Relaxed surfaces of KRh2As2 (I4/mmm)

Miller indices refer to the conventional cell with roughly a = 4.0 Å, c = 13.2 Å. A slab's termination, or an adsorbate's site, needn't be the most stable one. Unless it was free, the lattice is the bulk crystal's, which may come from another functional.

A (001) slab with CO added as an adsorbate (As8CK4ORh8), relaxed in RPBE with the first 17 atoms held:
22
Lattice="5.7615 0 0 0 5.7615 0 0 0 29.441" pbc="T T F"
K 0 0 6.925
As 2.881 0 8.611
As 0 2.881 8.611
Rh 1.441 1.441 10
Rh 4.32 1.441 10
Rh 1.441 4.32 10
Rh 4.32 4.32 10
As 0 0 11.376
As 2.881 2.881 11.377
K 2.881 0 13.47
K 0 2.881 13.47
As 0 0 15.564
As 2.881 2.881 15.565
Rh 1.439 1.439 16.94
Rh 4.322 1.439 16.94
Rh 1.439 4.322 16.94
Rh 4.322 4.322 16.94
As 2.881 0 18.322
As 0 2.881 18.322
K 2.881 2.881 20.129
C 2.881 2.973 23.269
O 2.881 3.009 24.418
